Relaxed structures: R-3m RbHoSe2(10-14) on P63/mmc MoTe2(0001)

3 cells of RbHoSe2(10-14) on 11 of MoTe2(0001), with [20-2-1] along [5-4-10]; the film is strained by +4.4% and −1.0% in the plane and −0.4% along its normal. The learned potential PET-MAD placed the film on the substrate, for up to three pairs of terminations. DFT then relaxed up to 6 Å on each side of the interface, with the rest of the substrate held and the rest of the film rigid, and the same atoms of each slab alone.

The interface (18 Ho, 44 Mo, 18 Rb, 36 Se and 88 Te atoms), relaxed in r2SCAN+rVV10:
204
Lattice="-1.7729 9.2123 0 -12.4104 -3.0708 0 0 0 57.6" pbc="T T F"
Te -10.642 -2.047 6.767
Te -12.415 1.024 6.767
Te -8.87 1.024 6.767
Te -5.324 1.024 6.767
Te -1.778 1.024 6.767
Te -10.642 4.094 6.767
Te -7.097 4.094 6.767
Te -3.551 4.094 6.767
Te -8.87 7.165 6.767
Te -5.324 7.165 6.767
Te -1.778 7.165 6.767
Mo -12.417 -1.023 8.556
Mo -8.872 -1.023 8.556
Mo -5.326 -1.023 8.556
Mo -10.644 2.048 8.556
Mo -7.099 2.048 8.556
Mo -3.553 2.048 8.556
Mo -12.417 5.119 8.556
Mo -8.872 5.119 8.556
Mo -5.326 5.119 8.556
Mo -1.78 5.119 8.556
Mo -3.553 8.19 8.556
Te -10.643 -2.047 10.35
Te -12.416 1.024 10.35
Te -8.87 1.023 10.35
Te -5.325 1.024 10.35
Te -1.779 1.024 10.35
Te -10.643 4.094 10.35
Te -7.098 4.094 10.35
Te -3.552 4.094 10.35
Te -8.87 7.165 10.35
Te -5.325 7.165 10.35
Te -1.779 7.165 10.35
Te -12.41 -1.024 13.828
Te -8.865 -1.024 13.828
Te -5.319 -1.024 13.828
Te -10.637 2.047 13.828
Te -7.092 2.047 13.828
Te -3.546 2.047 13.828
Te -12.41 5.118 13.828
Te -8.865 5.118 13.828
Te -5.319 5.118 13.828
Te -1.773 5.118 13.828
Te -3.546 8.189 13.828
Mo -10.637 -2.047 15.623
Mo -12.41 1.024 15.623
Mo -8.865 1.024 15.623
Mo -5.319 1.024 15.623
Mo -1.773 1.024 15.623
Mo -10.637 4.094 15.623
Mo -7.092 4.094 15.623
Mo -3.546 4.094 15.623
Mo -8.865 7.165 15.623
Mo -5.319 7.165 15.623
Mo -1.773 7.165 15.623
Te -12.41 -1.024 17.419
Te -8.865 -1.024 17.419
Te -5.319 -1.024 17.419
Te -10.637 2.047 17.419
Te -7.092 2.047 17.419
Te -3.546 2.047 17.419
Te -12.41 5.118 17.419
Te -8.865 5.118 17.419
Te -5.319 5.118 17.419
Te -1.773 5.118 17.419
Te -3.546 8.189 17.419
Te -10.637 -2.047 20.948
Te -12.41 1.024 20.948
Te -8.865 1.024 20.948
Te -5.319 1.024 20.948
Te -1.773 1.024 20.948
Te -10.637 4.094 20.948
Te -7.092 4.094 20.948
Te -3.546 4.094 20.948
Te -8.865 7.165 20.948
Te -5.319 7.165 20.948
Te -1.773 7.165 20.948
Mo -12.41 -1.024 22.743
Mo -8.865 -1.024 22.743
Mo -5.319 -1.024 22.743
Mo -10.637 2.047 22.743
Mo -7.092 2.047 22.743
Mo -3.546 2.047 22.743
Mo -12.41 5.118 22.743
Mo -8.865 5.118 22.743
Mo -5.319 5.118 22.743
Mo -1.773 5.118 22.743
Mo -3.546 8.189 22.743
Te -10.637 -2.047 24.538
Te -12.41 1.024 24.538
Te -8.865 1.024 24.538
Te -5.319 1.024 24.538
Te -1.773 1.024 24.538
Te -10.637 4.094 24.538
Te -7.092 4.094 24.538
Te -3.546 4.094 24.538
Te -8.865 7.165 24.538
Te -5.319 7.165 24.538
Te -1.773 7.165 24.538
Te -12.405 -1.001 28.046
Te -8.874 -1.012 28.042
Te -5.333 -1.011 28.012
Te -7.109 2.057 28.017
Te -3.545 2.062 28.01
Te -8.89 5.134 28.026
Te -5.327 5.139 28.009
Te -1.768 5.146 28.039
Te -3.555 8.215 28.03
Te -10.647 2.071 28.052
Te -12.43 5.139 28.051
Mo -10.641 -2.031 29.847
Mo -12.415 1.041 29.843
Mo -8.867 1.034 29.833
Mo -5.323 1.041 29.8
Mo -1.783 1.051 29.824
Mo -10.655 4.124 29.844
Mo -7.103 4.113 29.798
Mo -3.555 4.106 29.798
Mo -8.863 7.176 29.823
Mo -5.338 7.188 29.809
Mo -1.803 7.192 29.841
Te -12.417 -1.011 31.637
Te -8.844 -1.014 31.631
Te -5.321 -0.992 31.607
Te -10.632 2.073 31.626
Te -7.08 2.07 31.593
Te -3.564 2.066 31.603
Te -12.445 5.135 31.641
Te -8.857 5.129 31.619
Te -5.329 5.132 31.584
Te -1.804 5.132 31.614
Te -3.592 8.225 31.62
Rb -4.134 3.953 34.948
Rb -12.439 1.874 34.968
Rb -8.316 2.936 34.983
Se -10.786 5.276 34.999
Se -6.678 6.285 34.964
Se -2.499 7.276 35.047
Ho -11.514 -2.718 35.418
Ho -7.386 -1.659 35.406
Ho -3.227 -0.674 35.406
Se -9.897 -0.275 35.399
Se -5.732 0.749 35.378
Se -1.611 1.743 35.382
Se -11.522 -2.634 38.141
Se -7.384 -1.606 38.131
Se -3.252 -0.594 38.132
Ho -9.895 -0.196 38.241
Ho -5.755 0.829 38.231
Ho -1.622 1.844 38.237
Rb -10.796 4.318 38.223
Rb -6.651 5.348 38.212
Rb -2.516 6.367 38.251
Se -12.392 1.151 38.432
Se -8.25 2.181 38.432
Se -4.112 3.202 38.428
Se -9.881 -0.292 41.101
Se -5.744 0.732 41.101
Se -1.608 1.756 41.101
Ho -12.368 1.106 41.31
Ho -8.232 2.129 41.31
Ho -4.095 3.153 41.31
Rb -13.257 5.711 41.31
Rb -9.12 6.735 41.31
Rb -4.983 7.758 41.31
Se -10.72 3.527 41.519
Se -6.583 4.55 41.519
Se -2.446 5.574 41.519
Se -12.311 1.073 44.174
Se -8.174 2.096 44.174
Se -4.037 3.12 44.174
Rb -9.776 -1.113 44.383
Rb -5.64 -0.09 44.383
Rb -1.503 0.934 44.383
Ho -10.661 3.493 44.383
Ho -6.524 4.517 44.383
Ho -2.387 5.541 44.383
Se -13.15 4.891 44.592
Se -9.013 5.915 44.592
Se -4.876 6.938 44.592
Se -10.65 3.456 47.3
Se -6.513 4.479 47.3
Se -2.376 5.503 47.3
Rb -12.261 0.302 47.51
Rb -8.125 1.325 47.51
Rb -3.988 2.349 47.51
Ho -13.138 4.819 47.498
Ho -9.002 5.842 47.498
Ho -4.865 6.866 47.498
Se -9.738 -1.926 47.573
Se -5.602 -0.903 47.573
Se -1.465 0.121 47.573
Ho -9.737 -1.823 50.323
Ho -5.6 -0.8 50.323
Ho -1.463 0.224 50.323
Se -13.148 4.926 50.373
Se -9.011 5.95 50.373
Se -4.874 6.973 50.373
Se -12.216 -0.58 50.792
Se -8.079 0.444 50.792
Se -3.942 1.467 50.792
Rb -10.609 2.721 50.806
Rb -6.472 3.744 50.806
Rb -2.335 4.768 50.806

The strained slab of R-3m RbHoSe2(10-14) alone (18 Ho, 18 Rb and 36 Se atoms), relaxed in r2SCAN+rVV10:
72
Lattice="-1.7729 9.2123 0 -12.4104 -3.0708 0 0 0 30.24" pbc="T T F"
Rb -12.439 1.916 7.183
Rb -8.301 2.943 7.19
Rb -4.165 3.965 7.189
Se -10.825 5.248 7.227
Se -6.688 6.273 7.224
Se -2.551 7.296 7.226
Se -9.892 -0.29 7.645
Se -5.755 0.734 7.645
Se -1.618 1.757 7.645
Ho -11.529 -2.736 7.703
Ho -7.392 -1.711 7.703
Ho -3.255 -0.688 7.702
Se -11.532 -2.631 10.42
Se -7.394 -1.608 10.42
Se -3.258 -0.584 10.42
Ho -9.9 -0.183 10.506
Ho -5.764 0.84 10.506
Ho -1.627 1.864 10.505
Rb -10.787 4.334 10.491
Rb -6.647 5.359 10.487
Rb -2.504 6.389 10.493
Se -12.391 1.166 10.697
Se -8.255 2.19 10.697
Se -4.118 3.214 10.697
Se -9.886 -0.263 13.382
Se -5.749 0.761 13.382
Se -1.612 1.784 13.382
Ho -12.373 1.134 13.591
Ho -8.236 2.158 13.591
Ho -4.099 3.182 13.591
Rb -13.261 5.74 13.591
Rb -9.124 6.764 13.591
Rb -4.987 7.787 13.591
Se -10.725 3.555 13.8
Se -6.588 4.579 13.8
Se -2.451 5.603 13.8
Se -12.315 1.101 16.455
Se -8.178 2.125 16.455
Se -4.041 3.149 16.455
Rb -9.781 -1.085 16.664
Rb -5.644 -0.061 16.664
Rb -1.507 0.963 16.664
Ho -10.665 3.522 16.664
Ho -6.529 4.546 16.664
Ho -2.392 5.569 16.664
Se -13.154 4.92 16.873
Se -9.017 5.943 16.873
Se -4.88 6.967 16.873
Se -10.654 3.484 19.58
Se -6.517 4.508 19.58
Se -2.381 5.532 19.58
Rb -12.266 0.33 19.79
Rb -8.129 1.354 19.79
Rb -3.992 2.377 19.79
Ho -13.143 4.847 19.779
Ho -9.006 5.871 19.779
Ho -4.869 6.894 19.779
Se -9.743 -1.897 19.854
Se -5.606 -0.874 19.854
Se -1.469 0.15 19.854
Ho -9.741 -1.795 22.604
Ho -5.605 -0.771 22.604
Ho -1.468 0.253 22.604
Se -13.152 4.955 22.654
Se -9.015 5.979 22.654
Se -4.878 7.002 22.654
Se -12.22 -0.551 23.072
Se -8.083 0.472 23.072
Se -3.947 1.496 23.072
Rb -10.613 2.749 23.087
Rb -6.476 3.773 23.087
Rb -2.34 4.796 23.087
